Relaxed structures from a DFT study of SiHOCH3 adsorbed on Si-terminated ZrSi2(021) (axes c < a < b)

They can include metastable forms and reference structures, such as a clean host or a free molecule. Learned potentials proposed many of the starting structures, and made any amorphous part.

A slab (CH4OSi37Zr18), relaxed in rev-vdW-DF2 with the first 30 atoms held:
61
Lattice="9.9472 0 0 -3.7619 9.2084 0 0 0 27.5" pbc="T T F"
Si 2.498 0.55 6
Si 4.559 3.619 6
Si 6.621 6.689 6
Si 7.399 1.712 6.352
Si -0.487 4.781 6.352
Si 1.575 7.851 6.352
Zr 9.669 0.187 7.045
Zr 1.783 3.256 7.045
Zr 3.845 6.326 7.045
Zr 4.782 1.242 7.301
Zr 6.844 4.311 7.301
Zr -1.041 7.381 7.301
Si -0.833 2.787 7.993
Si 1.229 5.856 7.993
Si 3.291 8.926 7.993
Si 2.007 0.879 8.345
Si 4.068 3.949 8.345
Si 6.13 7.018 8.345
Si 5.917 2.707 9.291
Si -1.969 5.777 9.291
Si 0.093 8.846 9.291
Si 8.756 0.8 9.642
Si 0.871 3.869 9.642
Si 2.932 6.939 9.642
Zr 3.141 2.345 10.335
Zr 5.202 5.414 10.335
Zr -2.683 8.484 10.335
Zr 6.14 0.33 10.591
Zr 8.202 3.4 10.591
Zr 0.316 6.469 10.591
Si 0.517 1.886 11.268
Si 2.582 4.943 11.292
Si 4.636 8.041 11.259
Si -2.49 6.145 11.648
Si 5.38 3.038 11.682
Si -0.428 9.203 11.671
Si -0.676 4.916 12.584
Si 1.403 7.96 12.568
Si 7.198 1.845 12.655
Si 2.273 2.896 13.026
Si 4.35 6.049 12.971
Si -3.592 9.079 12.96
Zr 6.625 4.49 13.608
Zr -1.284 7.543 13.64
Zr 4.523 1.331 13.714
Zr -0.372 2.509 13.816
Zr 1.637 5.566 13.84
Zr 3.725 8.633 13.873
Si 3.877 4.219 14.449
Si 1.737 0.942 14.522
Si 5.943 7.167 14.526
Si -0.873 5.03 14.93
Si 1.21 8.042 14.895
Si 7.185 2.006 15.047
Si 5.345 3.216 15.98
O 4.265 1.861 16.079
H 3.453 0.292 17.137
C 4.248 1.04 17.262
H 5.219 0.533 17.397
H 5.521 3.673 17.398
H 4.029 1.671 18.135

A slab (CH4OSi37Zr18), relaxed in rev-vdW-DF2 with the first 30 atoms held:
61
Lattice="9.9472 0 0 -3.7619 9.2084 0 0 0 27.5" pbc="T T F"
Si 2.498 0.55 6
Si 4.559 3.619 6
Si 6.621 6.689 6
Si 7.399 1.712 6.352
Si -0.487 4.781 6.352
Si 1.575 7.851 6.352
Zr 9.669 0.187 7.045
Zr 1.783 3.256 7.045
Zr 3.845 6.326 7.045
Zr 4.782 1.242 7.301
Zr 6.844 4.311 7.301
Zr -1.041 7.381 7.301
Si -0.833 2.787 7.993
Si 1.229 5.856 7.993
Si 3.291 8.926 7.993
Si 2.007 0.879 8.345
Si 4.068 3.949 8.345
Si 6.13 7.018 8.345
Si 5.917 2.707 9.291
Si -1.969 5.777 9.291
Si 0.093 8.846 9.291
Si 8.756 0.8 9.642
Si 0.871 3.869 9.642
Si 2.932 6.939 9.642
Zr 3.141 2.345 10.335
Zr 5.202 5.414 10.335
Zr -2.683 8.484 10.335
Zr 6.14 0.33 10.591
Zr 8.202 3.4 10.591
Zr 0.316 6.469 10.591
Si 0.515 1.885 11.265
Si 2.58 4.945 11.298
Si 4.639 8.039 11.26
Si 5.399 3.046 11.668
Si -2.495 6.141 11.663
Si -0.437 9.2 11.668
Si 7.221 1.831 12.624
Si -0.675 4.911 12.587
Si 1.393 7.972 12.584
Si 2.262 2.913 13.01
Si 4.351 6.042 12.972
Si -3.577 9.081 12.968
Zr 6.614 4.465 13.642
Zr -1.281 7.543 13.65
Zr 4.544 1.359 13.669
Zr -0.368 2.505 13.824
Zr 1.628 5.584 13.854
Zr 3.73 8.622 13.854
Si 1.771 0.965 14.526
Si 3.848 4.21 14.456
Si 5.951 7.172 14.523
Si -0.869 5.029 14.931
Si 1.21 8.095 14.924
Si 7.17 1.956 15.002
H 4.35 1.713 15.742
Si 5.241 3.029 15.878
O 5.19 3.217 17.515
H 4.855 5.271 17.786
H 6.564 4.747 17.949
C 5.516 4.466 18.145
H 5.373 4.329 19.224

A slab (CH4OSi37Zr18), relaxed in rev-vdW-DF2 with the first 30 atoms held:
61
Lattice="9.9472 0 0 -3.7619 9.2084 0 0 0 27.5" pbc="T T F"
Si 2.498 0.55 6
Si 4.559 3.619 6
Si 6.621 6.689 6
Si 7.399 1.712 6.352
Si -0.487 4.781 6.352
Si 1.575 7.851 6.352
Zr 9.669 0.187 7.045
Zr 1.783 3.256 7.045
Zr 3.845 6.326 7.045
Zr 4.782 1.242 7.301
Zr 6.844 4.311 7.301
Zr -1.041 7.381 7.301
Si -0.833 2.787 7.993
Si 1.229 5.856 7.993
Si 3.291 8.926 7.993
Si 2.007 0.879 8.345
Si 4.068 3.949 8.345
Si 6.13 7.018 8.345
Si 5.917 2.707 9.291
Si -1.969 5.777 9.291
Si 0.093 8.846 9.291
Si 8.756 0.8 9.642
Si 0.871 3.869 9.642
Si 2.932 6.939 9.642
Zr 3.141 2.345 10.335
Zr 5.202 5.414 10.335
Zr -2.683 8.484 10.335
Zr 6.14 0.33 10.591
Zr 8.202 3.4 10.591
Zr 0.316 6.469 10.591
Si 0.496 1.879 11.258
Si 2.583 4.947 11.294
Si 4.635 8.016 11.262
Si -0.445 9.189 11.648
Si 5.406 3.082 11.684
Si -2.498 6.123 11.674
Si 7.199 1.846 12.646
Si -0.658 4.903 12.579
Si 1.377 7.972 12.584
Si -3.575 9.108 12.949
Si 2.234 2.899 12.979
Si 4.351 5.995 13.024
Zr 4.536 1.378 13.609
Zr -1.28 7.545 13.641
Zr 6.661 4.52 13.726
Zr 1.65 5.583 13.845
Zr 3.723 8.601 13.804
Zr -0.395 2.499 13.87
Si 1.798 0.993 14.523
Si 3.747 4.014 14.482
Si 5.97 7.241 14.477
Si -0.81 5.047 14.916
Si 1.204 8.116 14.93
Si 7.063 1.795 15.027
Si 5.243 2.996 15.997
O 6.202 4.422 16.152
H 5.028 5.934 17.021
C 5.959 5.374 17.204
H 6.806 6.072 17.227
H 4.856 2.635 17.402
H 5.889 4.836 18.162

A slab (CH4OSi37Zr18), relaxed in rev-vdW-DF2 with the first 30 atoms held:
61
Lattice="9.9472 0 0 -3.7619 9.2084 0 0 0 27.5" pbc="T T F"
Si 2.498 0.55 6
Si 4.559 3.619 6
Si 6.621 6.689 6
Si 7.399 1.712 6.352
Si -0.487 4.781 6.352
Si 1.575 7.851 6.352
Zr 9.669 0.187 7.045
Zr 1.783 3.256 7.045
Zr 3.845 6.326 7.045
Zr 4.782 1.242 7.301
Zr 6.844 4.311 7.301
Zr -1.041 7.381 7.301
Si -0.833 2.787 7.993
Si 1.229 5.856 7.993
Si 3.291 8.926 7.993
Si 2.007 0.879 8.345
Si 4.068 3.949 8.345
Si 6.13 7.018 8.345
Si 5.917 2.707 9.291
Si -1.969 5.777 9.291
Si 0.093 8.846 9.291
Si 8.756 0.8 9.642
Si 0.871 3.869 9.642
Si 2.932 6.939 9.642
Zr 3.141 2.345 10.335
Zr 5.202 5.414 10.335
Zr -2.683 8.484 10.335
Zr 6.14 0.33 10.591
Zr 8.202 3.4 10.591
Zr 0.316 6.469 10.591
Si 0.516 1.9 11.26
Si 2.576 4.955 11.265
Si 4.642 8.014 11.298
Si 3.33 0.002 11.663
Si 5.388 3.058 11.664
Si -2.485 6.117 11.665
Si 7.217 1.831 12.583
Si -0.666 4.902 12.631
Si 1.389 7.981 12.585
Si 2.247 2.945 12.968
Si 4.328 5.985 13.013
Si -3.535 9.112 12.973
Zr 4.543 1.404 13.649
Zr -1.27 7.539 13.639
Zr 6.606 4.427 13.656
Zr 1.693 5.576 13.827
Zr -0.394 2.482 13.856
Zr 3.692 8.653 13.855
Si 1.828 1.036 14.521
Si 3.835 4.036 14.526
Si 5.915 7.28 14.465
Si 7.031 1.958 14.923
Si 1.195 8.1 14.928
Si -0.713 5.019 15.017
H 6.382 4.796 15.685
Si 7.323 6.095 15.876
O 7.307 6.273 17.513
H 5.55 7.341 17.923
H 5.432 5.562 18.132
C 6.088 6.439 18.255
H 6.362 6.543 19.312
